Relaxed structures from a DFT study of interstitial H in amorphous Ga-Zn oxide (Ga:Zn = 1:1)

They can include metastable forms and reference structures, such as a clean host or a free molecule. Learned potentials proposed many of the starting structures, and made any amorphous part.

A periodic cell (Ga36HO90Zn36, charge +1), relaxed in HSE06:
163
Lattice="12.6926 0 0 0 12.6926 0 0 0 12.6926" pbc="T T T"
O 7.814 8.528 0.029
O 4.292 9.354 0.036
Zn 10.642 2.719 0.121
O 11.012 7.836 0.143
O 5.611 3.105 0.21
O 7.398 12.569 0.326
O 1.968 3.432 0.403
O 11.622 4.759 0.404
Ga 7.359 6.806 0.395
O 8.66 2.88 0.62
Ga 2.534 9.292 0.742
Zn 7.309 10.537 0.733
O 4.466 0.316 0.85
Ga 1.158 1.842 0.793
O 8.865 5.86 0.871
H 5.374 12.691 0.959
O 9.327 10.468 1.051
Ga 8.133 1.247 1.331
O 12.13 2.258 1.337
O 2.272 11.052 1.404
O 11.975 11.786 1.48
O 4.007 5.387 1.571
O 6.064 7.241 1.605
Ga 5.109 8.782 1.564
O 0.636 8.966 1.616
Ga 5.769 2.996 2.085
Zn 2.811 4.027 2.093
Ga 10.192 11.695 2.06
O 9.638 0.718 2.219
O 3.388 8.406 2.226
O 6.053 10.188 2.247
Ga 0.627 10.744 2.19
Ga 3.269 12.435 2.15
O 2.016 1.079 2.259
Zn 12.122 4.237 2.251
Zn 8.681 4.49 2.338
O 6.679 4.538 2.413
O 6.742 1.528 2.503
Ga 5.388 5.86 2.658
Ga 12.524 7.914 2.887
Zn 11.059 1.833 2.976
O 10.394 3.653 3.105
O 4.267 3.014 3.168
O 1.236 3.899 3.206
O 12.371 6.041 3.18
O 10.806 8.254 3.314
O 4.184 12.146 3.72
Zn 6.04 0.33 3.872
Zn 1.53 2.053 3.895
Ga 2.758 7.97 3.886
O 10.309 11.425 3.916
O 8.802 5.564 4.028
Zn 10.46 6.512 4.003
O 7.88 8.756 3.964
Ga 6.716 10.117 4.013
O 0.74 10.96 3.968
O 7.543 11.791 4.057
O 5.538 6.696 4.239
Zn 9.672 9.388 4.24
O 12.426 1.357 4.338
Ga 1.13 5.446 4.3
O 2.835 6.181 4.334
O 0.944 8.011 4.323
Zn 7.446 6.929 4.527
Zn 12.069 12.068 4.576
Ga 4.387 2.784 4.991
Zn 9.957 4.144 4.968
O 3.071 9.335 5.045
Ga 3.864 10.969 5.147
Ga 8.945 11.876 5.229
O 5.754 1.596 5.338
Zn 1.124 9.678 5.406
O 2.707 2.149 5.519
O 5.625 10.475 5.513
Zn 4.342 6.219 5.652
O 0.697 4.656 5.862
O 10.611 5.899 5.937
O 4.551 4.294 6.05
O 9.333 10.226 5.961
O 10.643 2.748 6.073
Ga 12.097 1.673 6.175
O 7.736 6.973 6.439
O 11.838 12.522 6.434
O 2.758 11.614 6.5
O 8.529 0.358 6.586
Zn 1.885 3.572 6.843
Zn 2.349 0.799 6.948
Ga 6.646 1.507 6.926
O 12.596 9.644 6.899
Zn 12.11 5.44 7.043
Ga 9.331 6.495 7.093
O 4.651 7.265 7.263
Zn 9.564 1.924 7.399
O 0.729 2.02 7.416
O 7.851 2.834 7.384
Zn 6.045 10.722 7.406
Ga 9.417 9.661 7.666
Ga 12.184 11.296 7.731
Zn 6.49 7.065 7.812
Ga 4.657 4.082 7.868
O 6.215 12.676 7.959
O 5.334 2.392 8.12
O 0.53 6.663 8.078
O 9.902 7.962 8.101
Ga 0.507 8.442 8.18
O 7.776 10.278 8.349
O 2.934 4.03 8.409
O 8.93 5.291 8.448
Ga 3.913 8.403 8.445
O 2.24 9.138 8.357
Ga 2.812 11.065 8.385
Zn 8.277 12.189 8.379
O 10.541 10.907 8.522
O 4.585 10.17 8.578
O 3.225 0.277 8.669
Ga 7.502 4.101 8.664
O 11.515 4.498 8.722
O 5.957 5.116 8.68
O 10.826 1.382 8.768
O 0.906 11.463 8.913
Ga 4.91 0.882 9.082
Zn 12.305 2.699 9.1
Zn 0.229 5.564 9.635
O 7.172 7.605 9.598
Ga 9.978 4.435 9.883
Zn 9.149 7.353 9.854
O 12.601 8.89 9.887
O 8.491 0.275 10.115
Ga 2.709 3.67 10.243
O 4.206 7.775 10.168
Zn 7.483 9.438 10.198
Zn 11.028 10.121 10.213
O 8.179 3.62 10.281
O 0.874 3.688 10.318
Zn 5.677 6.455 10.329
Ga 10.044 1.266 10.422
Ga 1.162 10.221 10.547
O 2.837 11.079 10.526
Zn 2.301 0.347 10.583
O 5.633 0.69 10.733
O 3.35 2.02 10.697
O 9.46 9.217 10.796
O 10.663 2.996 10.88
O 10.107 6.015 10.85
O 3.592 5.122 10.995
Zn 2.677 6.954 11.021
Zn 4.552 10.131 10.974
Ga 7.105 12.444 11.212
O 0.857 6.299 11.323
O 6.501 10.678 11.271
O 12.336 10.847 11.472
Zn 12.661 7.984 11.814
O 1.76 8.815 11.819
O 6.464 5.645 11.934
O 10.615 0.595 12.025
O 1.015 0.64 12.08
Zn 4.624 1.675 12.086
Zn 7.423 3.802 12.054
Zn 0.647 4.513 12.169
Ga 12.141 12.399 12.374
Zn 4.665 4.856 12.552
Ga 10.442 6.063 12.654
Ga 9.59 9.006 12.652

A periodic cell (Ga36HO90Zn36, charge +1), relaxed in r2SCAN:
163
Lattice="12.6926 0 0 0 12.6926 0 0 0 12.6926" pbc="T T T"
O 4.355 9.454 0.07
O 5.601 3.022 0.219
Zn 10.629 2.978 0.195
O 10.979 7.896 0.181
O 7.652 0.065 0.267
Ga 7.35 6.733 0.283
O 1.986 3.454 0.419
O 11.62 4.779 0.433
O 4.312 12.623 0.475
O 8.671 3.005 0.693
Ga 2.605 9.23 0.749
Ga 1.151 1.865 0.787
Zn 7.262 10.869 0.808
O 8.873 5.862 0.854
O 9.21 10.418 1.153
O 12.092 2.232 1.286
Ga 8.18 1.366 1.414
O 2.205 10.963 1.396
O 11.945 11.672 1.402
O 4.006 5.415 1.546
Ga 5.203 8.811 1.541
O 6.15 7.259 1.57
O 0.64 8.825 1.566
Ga 3.297 12.393 1.964
Ga 5.768 3.009 2.097
Zn 2.788 4.099 2.135
Ga 10.17 11.669 2.062
O 9.726 0.733 2.152
O 2.021 1.045 2.212
O 3.475 8.359 2.216
Ga 0.577 10.613 2.155
Zn 12.101 4.234 2.299
Zn 8.669 4.523 2.334
O 6.122 10.215 2.256
O 6.658 4.567 2.405
O 6.768 1.567 2.565
Ga 5.393 5.916 2.626
Ga 12.504 7.863 2.889
Zn 11.099 1.825 2.993
O 4.237 3.006 3.13
O 10.371 3.628 3.111
O 1.2 3.925 3.212
O 12.253 6.016 3.194
O 10.831 8.295 3.419
O 4.152 12.133 3.61
Zn 5.977 0.296 3.826
Zn 1.554 2.049 3.833
Ga 2.835 7.906 3.866
O 0.571 10.723 3.944
O 10.297 11.449 3.931
O 8.764 5.576 4.029
O 7.914 8.767 4.033
Ga 6.749 10.134 4.026
O 7.549 11.83 4.033
Zn 10.4 6.555 4.073
O 5.503 6.777 4.215
O 12.464 1.313 4.318
Ga 1.083 5.527 4.31
O 2.875 6.089 4.269
O 0.991 7.824 4.308
Zn 9.699 9.425 4.347
Zn 7.424 6.947 4.544
Zn 12.104 12.032 4.561
Ga 4.389 2.8 4.951
Zn 9.929 4.154 4.97
O 3.027 9.328 5.003
Ga 3.829 10.978 5.07
Ga 8.929 11.921 5.236
O 5.697 1.559 5.327
Zn 1.085 9.521 5.402
O 2.682 2.241 5.464
O 5.6 10.507 5.468
Zn 4.316 6.213 5.629
O 0.614 4.707 5.852
O 10.628 2.712 6.011
O 4.623 4.303 6.008
O 10.501 5.901 6.005
O 9.297 10.293 6.04
Ga 12.084 1.64 6.164
O 2.683 11.694 6.368
O 11.912 12.475 6.422
O 7.625 6.973 6.478
O 8.482 0.398 6.591
Zn 2.338 0.883 6.842
Zn 1.833 3.64 6.795
Ga 6.645 1.501 6.89
O 12.671 9.551 6.963
Zn 12.015 5.415 7.076
Ga 9.219 6.519 7.181
O 7.85 2.868 7.317
O 4.427 7.262 7.255
Zn 9.553 1.963 7.4
O 0.728 2.058 7.372
Zn 6.004 10.693 7.388
Zn 6.26 7.039 7.731
Ga 12.254 11.241 7.722
Ga 4.639 4.065 7.822
Ga 9.375 9.747 7.774
O 6.144 12.673 7.929
O 0.493 6.584 8.099
O 9.855 8.011 8.098
O 5.419 2.438 8.169
O 4.339 10.136 8.212
Ga 0.356 8.354 8.346
Ga 2.843 11.253 8.262
O 2.916 3.998 8.36
Zn 8.126 12.209 8.362
O 8.86 5.303 8.512
Ga 3.765 8.399 8.543
O 7.702 10.285 8.462
O 10.617 10.931 8.546
O 3.215 0.4 8.564
O 5.922 5.121 8.64
O 10.89 1.442 8.681
Ga 7.464 4.069 8.653
O 11.464 4.46 8.775
O 2.028 9 8.949
O 1.015 11.438 8.878
Ga 4.889 0.949 9.114
Zn 12.368 2.702 9.055
H 7.791 7.031 9.588
O 6.994 7.586 9.566
Zn 0.179 5.545 9.702
Ga 9.93 4.417 9.922
O 12.144 8.61 9.942
O 8.48 0.436 9.996
Zn 10.381 7.766 9.961
O 4.167 7.589 10.12
Ga 2.72 3.632 10.202
Ga 10.165 1.164 10.345
O 8.155 3.611 10.289
O 0.883 3.658 10.329
Zn 5.47 6.22 10.322
Zn 11.041 10.643 10.418
Zn 7.51 9.334 10.473
Ga 1.559 10.122 10.504
Zn 2.338 0.421 10.602
O 3.48 2.022 10.643
O 3.021 11.276 10.594
O 5.618 0.538 10.73
O 10.216 6.034 10.843
O 9.571 9.432 10.831
O 10.608 2.872 10.969
O 3.606 5.061 10.979
Zn 2.623 6.917 11.006
Ga 7.241 12.537 11.199
O 0.804 6.308 11.377
O 10.809 12.505 11.402
O 0.044 10.612 11.499
O 6.659 10.784 11.498
O 1.897 8.71 11.808
Zn 4.608 11.126 11.806
O 6.42 5.537 11.902
Zn 12.687 8.143 11.897
O 1.02 0.705 12.037
Zn 7.395 3.75 12.056
Zn 4.648 1.522 12.174
Zn 0.684 4.543 12.205
Ga 12.355 12.212 12.319
O 7.824 8.376 12.392
Zn 4.611 4.739 12.568
Ga 10.461 6.121 12.672
Ga 9.523 9.04 12.663

A periodic cell (Ga36HO90Zn36, charge +1), relaxed in HSE06:
163
Lattice="12.6926 0 0 0 12.6926 0 0 0 12.6926" pbc="T T T"
O 4.344 9.456 0.084
O 5.604 3.025 0.23
Zn 10.629 2.984 0.193
O 10.977 7.892 0.17
O 7.652 0.063 0.272
Ga 7.349 6.74 0.284
O 1.973 3.448 0.426
O 11.617 4.786 0.428
O 4.293 12.63 0.47
O 8.671 3 0.693
Ga 1.143 1.862 0.795
O 8.871 5.867 0.845
Ga 2.596 9.233 0.759
Zn 7.272 10.861 0.808
O 9.222 10.417 1.149
O 12.093 2.243 1.292
Ga 8.181 1.366 1.412
O 2.204 10.96 1.417
O 11.944 11.665 1.388
Ga 5.192 8.807 1.546
O 4.011 5.407 1.552
O 6.14 7.26 1.56
O 0.634 8.832 1.579
Ga 3.292 12.397 1.963
O 9.726 0.733 2.144
Ga 5.777 3.016 2.102
Zn 2.794 4.085 2.131
Ga 10.175 11.675 2.052
O 2.026 1.053 2.214
O 3.468 8.352 2.214
Ga 0.571 10.614 2.158
Zn 12.105 4.244 2.295
Zn 8.671 4.539 2.337
O 6.127 10.198 2.255
O 6.66 4.571 2.408
O 6.774 1.574 2.56
Ga 5.395 5.916 2.621
Ga 12.5 7.866 2.894
Zn 11.092 1.835 2.992
O 4.251 3.011 3.136
O 10.376 3.638 3.112
O 1.207 3.93 3.215
O 12.268 6.021 3.197
O 10.835 8.288 3.436
O 4.156 12.134 3.601
Zn 5.979 0.31 3.829
Zn 1.545 2.051 3.838
Ga 2.823 7.915 3.861
O 0.539 10.723 3.941
O 10.277 11.46 3.921
O 8.773 5.579 4.034
Ga 6.736 10.133 4.027
O 7.532 11.824 4.046
Zn 10.417 6.548 4.088
O 7.901 8.773 4.051
O 5.506 6.765 4.209
O 12.457 1.31 4.321
Ga 1.09 5.525 4.309
O 2.868 6.109 4.278
O 0.988 7.83 4.303
Zn 9.685 9.433 4.325
Zn 7.422 6.944 4.551
Zn 12.08 12.034 4.564
Ga 4.389 2.807 4.953
Zn 9.922 4.146 4.972
O 3.019 9.344 4.979
Ga 3.827 10.984 5.06
Ga 8.913 11.914 5.237
O 5.701 1.574 5.328
Zn 1.076 9.519 5.387
O 2.689 2.242 5.464
O 5.589 10.504 5.465
Zn 4.317 6.218 5.627
O 0.631 4.725 5.856
O 10.626 2.692 5.999
O 4.611 4.305 6.014
O 10.497 5.891 6.013
O 9.314 10.298 6.035
Ga 12.085 1.631 6.166
O 2.704 11.707 6.366
O 11.939 12.47 6.429
O 7.622 6.949 6.482
O 8.473 0.392 6.587
Zn 2.343 0.889 6.847
Zn 1.84 3.64 6.792
Ga 6.635 1.504 6.894
O 0.001 9.538 6.97
Zn 12.02 5.42 7.075
Ga 9.216 6.514 7.181
O 7.841 2.859 7.331
O 4.43 7.272 7.258
Zn 9.546 1.952 7.382
O 0.726 2.065 7.364
Zn 5.988 10.699 7.388
Zn 6.262 7.037 7.737
Ga 12.269 11.223 7.715
Ga 4.642 4.064 7.822
Ga 9.378 9.75 7.764
O 6.138 12.679 7.93
O 0.491 6.584 8.101
O 9.836 8.011 8.092
O 5.408 2.434 8.162
O 4.322 10.132 8.214
Ga 2.85 11.267 8.253
O 2.924 3.997 8.363
Ga 0.361 8.348 8.356
O 7.706 10.288 8.445
Zn 8.109 12.212 8.365
O 8.866 5.295 8.506
Ga 3.762 8.395 8.549
O 10.636 10.912 8.534
O 3.222 0.402 8.569
O 5.926 5.112 8.64
O 10.88 1.449 8.679
Ga 7.472 4.072 8.653
O 11.463 4.461 8.781
O 1.034 11.415 8.862
Zn 12.361 2.707 9.046
O 2.026 8.965 8.981
Ga 4.889 0.956 9.119
H 7.786 7.037 9.59
O 6.993 7.588 9.568
Zn 0.191 5.538 9.695
Ga 9.931 4.417 9.923
O 12.134 8.594 9.94
O 8.486 0.42 10.005
Zn 10.369 7.767 9.954
O 4.173 7.584 10.118
Ga 2.726 3.632 10.201
Ga 10.165 1.16 10.339
O 8.157 3.623 10.288
O 0.892 3.657 10.324
Zn 5.47 6.213 10.32
Zn 11.041 10.639 10.41
Zn 7.512 9.34 10.476
Ga 1.576 10.116 10.503
Zn 2.349 0.417 10.626
O 3.48 2.022 10.644
O 3.023 11.276 10.599
O 5.637 0.565 10.726
O 10.208 6.032 10.842
O 9.569 9.433 10.835
O 10.596 2.865 10.968
O 3.608 5.056 10.985
Zn 2.631 6.924 11.016
Ga 7.241 12.541 11.207
O 0.813 6.304 11.371
O 10.826 12.506 11.384
O 0.054 10.615 11.475
O 6.654 10.793 11.497
O 1.895 8.713 11.822
Zn 4.602 11.121 11.819
O 6.422 5.544 11.906
Zn 12.689 8.129 11.875
O 1.016 0.7 12.052
Zn 7.399 3.757 12.058
Zn 4.66 1.527 12.172
Zn 0.684 4.542 12.199
Ga 12.359 12.2 12.307
O 7.832 8.378 12.398
Zn 4.62 4.743 12.571
Ga 10.457 6.122 12.665
Ga 9.527 9.038 12.661

A periodic cell (Ga36HO90Zn36, charge +1), relaxed in r2SCAN:
163
Lattice="12.6926 0 0 0 12.6926 0 0 0 12.6926" pbc="T T T"
Zn 10.634 2.795 0.104
O 10.99 7.876 0.131
O 4.255 9.32 0.058
O 5.518 3.032 0.284
O 11.603 4.744 0.341
O 7.648 12.645 0.307
O 2.019 3.466 0.367
Ga 7.352 6.799 0.387
O 4.312 12.56 0.379
O 8.661 2.956 0.73
Ga 1.206 1.873 0.769
Ga 2.483 9.2 0.758
Zn 7.269 10.703 0.775
O 8.876 5.871 0.878
O 9.269 10.437 1.124
O 12.169 2.299 1.315
Ga 8.176 1.294 1.421
O 2.211 10.976 1.361
O 11.942 11.787 1.46
O 4.002 5.418 1.565
O 6.092 7.246 1.629
Ga 5.103 8.771 1.572
O 0.606 8.907 1.62
Ga 3.341 12.365 1.92
Ga 5.766 2.984 2.14
Zn 2.825 4.052 2.097
Ga 10.168 11.676 2.097
O 2.123 1.068 2.169
Zn 12.135 4.228 2.224
O 3.381 8.351 2.24
O 6.071 10.171 2.244
Ga 0.585 10.71 2.164
O 9.684 0.726 2.285
Zn 8.702 4.475 2.335
O 6.684 4.541 2.39
O 6.739 1.512 2.542
Ga 5.389 5.864 2.663
Ga 12.519 7.885 2.925
Zn 11.133 1.826 2.966
O 10.431 3.64 3.108
O 4.257 3.035 3.191
O 1.251 3.856 3.184
O 12.36 6.003 3.18
O 10.794 8.212 3.356
O 4.168 12.127 3.59
Zn 6.009 0.25 3.836
Zn 1.624 1.983 3.822
Ga 2.757 7.933 3.904
O 0.708 10.898 3.948
O 10.325 11.365 3.945
O 8.798 5.512 4.05
Zn 10.438 6.478 4.04
O 7.878 8.699 4.033
Ga 6.741 10.091 4.001
O 7.583 11.771 4.006
O 12.503 1.315 4.297
Ga 1.144 5.405 4.275
O 2.852 6.134 4.32
O 5.543 6.682 4.257
Zn 9.677 9.341 4.304
O 0.94 7.963 4.369
Zn 7.445 6.872 4.578
Zn 12.081 12.032 4.588
Ga 4.412 2.771 5.003
Zn 9.971 4.108 4.968
O 3.083 9.32 5.038
Ga 3.845 10.982 5.064
Ga 8.95 11.847 5.231
O 5.76 1.552 5.318
Zn 1.149 9.673 5.414
O 2.723 2.13 5.485
O 5.625 10.545 5.451
Zn 4.335 6.237 5.67
O 0.688 4.621 5.839
O 10.569 5.862 6.009
O 9.279 10.19 6.003
Ga 12.142 1.67 6.112
O 10.659 2.709 6.052
O 4.498 4.298 6.051
O 2.702 11.6 6.42
O 11.814 12.531 6.431
O 7.67 6.756 6.505
O 8.538 0.328 6.591
Zn 1.941 3.571 6.781
Zn 2.38 0.776 6.889
Ga 6.652 1.466 6.91
O 12.613 9.643 6.899
Zn 12.181 5.563 6.976
Ga 9.274 6.396 7.195
O 4.619 7.3 7.249
Zn 9.616 1.86 7.395
O 0.78 2.006 7.356
O 7.89 2.76 7.413
Zn 6.044 10.733 7.352
Ga 9.368 9.639 7.725
Ga 12.191 11.299 7.73
Ga 4.628 4.117 7.872
Zn 6.429 7.09 7.86
O 0.646 6.697 8.024
O 6.207 12.681 7.983
O 5.335 2.423 8.083
O 9.83 7.907 8.141
Ga 0.517 8.473 8.213
Ga 2.845 11.079 8.346
O 2.897 4.033 8.418
O 4.543 10.185 8.384
O 7.717 10.249 8.408
Zn 8.233 12.152 8.376
Ga 3.919 8.432 8.499
O 2.217 9.172 8.545
O 10.535 10.902 8.507
O 3.242 0.276 8.612
O 8.909 5.105 8.581
Ga 7.422 3.981 8.69
O 11.707 4.53 8.669
O 5.963 5.128 8.656
O 10.925 1.486 8.797
O 0.928 11.488 8.9
Zn 12.482 2.675 8.973
Ga 4.881 0.948 9.11
Zn 0.5 5.537 9.548
O 7.133 7.622 9.644
Ga 10.253 4.613 9.785
O 12.544 8.909 9.897
Zn 9.1 7.51 9.958
O 8.59 0.256 10.074
O 4.197 7.592 10.103
Zn 11.019 10.196 10.242
H 6.788 2.352 10.341
O 0.898 3.615 10.331
Ga 2.754 3.599 10.266
Zn 7.25 9.447 10.327
Ga 10.051 1.349 10.392
O 7.329 3.176 10.362
Zn 5.66 6.368 10.35
Ga 1.209 10.228 10.537
Zn 2.277 0.373 10.578
O 3.476 1.954 10.628
O 2.845 11.182 10.607
O 5.862 0.915 10.677
O 10.145 6.13 10.819
O 9.415 9.346 10.804
O 10.107 3.169 10.879
O 3.594 5.062 11.004
Zn 2.682 6.963 11.014
Ga 7.223 12.522 11.237
O 0.872 6.284 11.296
O 6.479 10.825 11.426
O 12.357 10.914 11.447
Zn 12.616 7.977 11.749
O 1.73 8.79 11.799
Zn 4.436 10.982 11.798
O 1.008 0.711 12.041
O 10.708 0.806 12.006
O 6.475 5.584 11.96
Zn 4.659 1.51 12.173
Zn 7.345 3.788 12.234
Zn 0.68 4.535 12.174
Ga 12.151 12.456 12.369
Zn 4.619 4.786 12.568
Ga 10.437 6.098 12.646
O 7.772 8.497 12.602
Ga 9.537 9.037 12.648

A periodic cell (Ga36HO90Zn36, charge +1), relaxed in HSE06:
163
Lattice="12.6926 0 0 0 12.6926 0 0 0 12.6926" pbc="T T T"
Zn 10.63 2.793 0.098
O 10.987 7.87 0.122
O 4.254 9.33 0.068
O 5.518 3.03 0.292
O 11.603 4.747 0.337
O 7.645 12.651 0.307
O 2.003 3.461 0.381
Ga 7.355 6.796 0.393
O 4.295 12.568 0.381
O 8.657 2.95 0.727
Ga 1.197 1.871 0.78
Ga 2.485 9.208 0.762
Zn 7.275 10.702 0.773
O 8.878 5.872 0.875
O 9.275 10.437 1.117
O 12.163 2.3 1.317
Ga 8.173 1.296 1.421
O 2.21 10.973 1.385
O 11.936 11.776 1.448
O 4.009 5.407 1.571
O 6.085 7.244 1.62
Ga 5.101 8.767 1.57
O 0.601 8.906 1.625
Ga 3.335 12.369 1.924
Ga 5.771 2.988 2.143
Zn 2.829 4.041 2.099
Ga 10.168 11.681 2.087
O 2.122 1.073 2.175
Zn 12.136 4.232 2.222
O 3.379 8.343 2.229
O 6.077 10.155 2.243
Ga 0.576 10.706 2.16
O 9.683 0.725 2.273
Zn 8.705 4.486 2.34
O 6.686 4.542 2.39
O 6.742 1.518 2.541
Ga 5.393 5.861 2.657
Ga 12.516 7.884 2.924
Zn 11.125 1.834 2.964
O 10.434 3.647 3.111
O 4.268 3.036 3.197
O 1.254 3.863 3.191
O 12.367 6.006 3.179
O 10.802 8.21 3.378
O 4.169 12.125 3.587
Zn 6.007 0.264 3.84
Zn 1.613 1.987 3.828
Ga 2.754 7.936 3.89
O 0.665 10.882 3.941
O 10.303 11.378 3.935
O 7.868 8.707 4.05
Ga 6.729 10.09 4.003
O 7.564 11.768 4.024
O 8.809 5.515 4.054
Zn 10.455 6.474 4.056
O 12.495 1.31 4.301
Ga 1.151 5.415 4.272
O 2.852 6.147 4.319
O 5.549 6.665 4.252
Zn 9.664 9.353 4.285
O 0.944 7.952 4.356
Zn 7.446 6.87 4.584
Zn 12.059 12.033 4.585
Ga 4.409 2.776 5.005
Zn 9.968 4.102 4.971
O 3.072 9.332 5.006
Ga 3.842 10.983 5.06
Ga 8.936 11.842 5.233
O 5.762 1.567 5.322
Zn 1.137 9.659 5.395
O 5.613 10.534 5.449
O 2.728 2.127 5.487
Zn 4.339 6.237 5.666
O 0.712 4.651 5.845
O 10.664 2.695 6.043
O 10.57 5.854 6.021
O 9.295 10.197 5.999
Ga 12.143 1.656 6.115
O 4.488 4.296 6.059
O 2.721 11.601 6.426
O 11.84 12.521 6.436
O 7.675 6.741 6.507
O 8.537 0.327 6.589
Zn 1.947 3.571 6.774
Zn 2.385 0.774 6.896
Ga 6.644 1.477 6.913
O 12.632 9.632 6.903
Zn 12.189 5.567 6.981
Ga 9.275 6.391 7.198
O 4.622 7.309 7.247
O 0.778 2.013 7.349
Zn 9.609 1.862 7.379
O 7.882 2.76 7.419
Zn 6.031 10.739 7.351
Ga 9.374 9.644 7.716
Ga 12.205 11.282 7.725
Ga 4.629 4.114 7.876
Zn 6.431 7.083 7.852
O 0.641 6.703 8.038
O 6.205 12.689 7.977
O 5.332 2.422 8.085
O 9.816 7.91 8.132
Ga 0.534 8.476 8.222
Ga 2.85 11.076 8.35
O 2.905 4.023 8.421
O 4.542 10.18 8.39
O 7.725 10.257 8.394
Zn 8.217 12.16 8.375
Ga 3.924 8.429 8.504
O 2.229 9.168 8.547
O 10.555 10.884 8.499
O 3.251 0.27 8.617
O 8.909 5.099 8.58
Ga 7.421 3.982 8.691
O 11.7 4.538 8.679
O 5.963 5.122 8.655
O 10.912 1.5 8.794
O 0.937 11.474 8.894
Zn 12.473 2.684 8.961
Ga 4.882 0.948 9.11
Zn 0.494 5.539 9.555
O 7.135 7.63 9.638
Ga 10.247 4.613 9.787
O 12.559 8.911 9.901
Zn 9.103 7.514 9.954
O 8.587 0.258 10.076
O 4.197 7.578 10.098
Zn 11.026 10.187 10.235
H 6.781 2.357 10.338
O 0.9 3.615 10.326
Ga 2.751 3.595 10.262
Zn 7.266 9.463 10.31
Ga 10.046 1.351 10.385
O 7.319 3.178 10.359
Zn 5.681 6.383 10.35
Ga 1.212 10.229 10.539
Zn 2.283 0.368 10.594
O 3.471 1.954 10.629
O 2.842 11.181 10.61
O 5.863 0.915 10.672
O 10.13 6.123 10.822
O 9.421 9.343 10.808
O 10.098 3.168 10.872
O 3.574 5.051 11.02
Zn 2.69 6.955 11.026
Ga 7.224 12.528 11.24
O 0.873 6.287 11.299
O 6.489 10.831 11.423
O 12.361 10.921 11.435
Zn 12.628 7.979 11.755
O 1.734 8.798 11.81
Zn 4.438 10.986 11.805
O 10.721 0.808 11.987
O 6.474 5.589 11.966
O 1.008 0.708 12.057
Zn 4.661 1.513 12.168
Zn 7.339 3.786 12.235
Zn 0.684 4.535 12.168
Ga 12.152 12.454 12.363
Zn 4.624 4.785 12.569
Ga 10.436 6.095 12.643
O 7.786 8.485 12.608
Ga 9.54 9.033 12.648
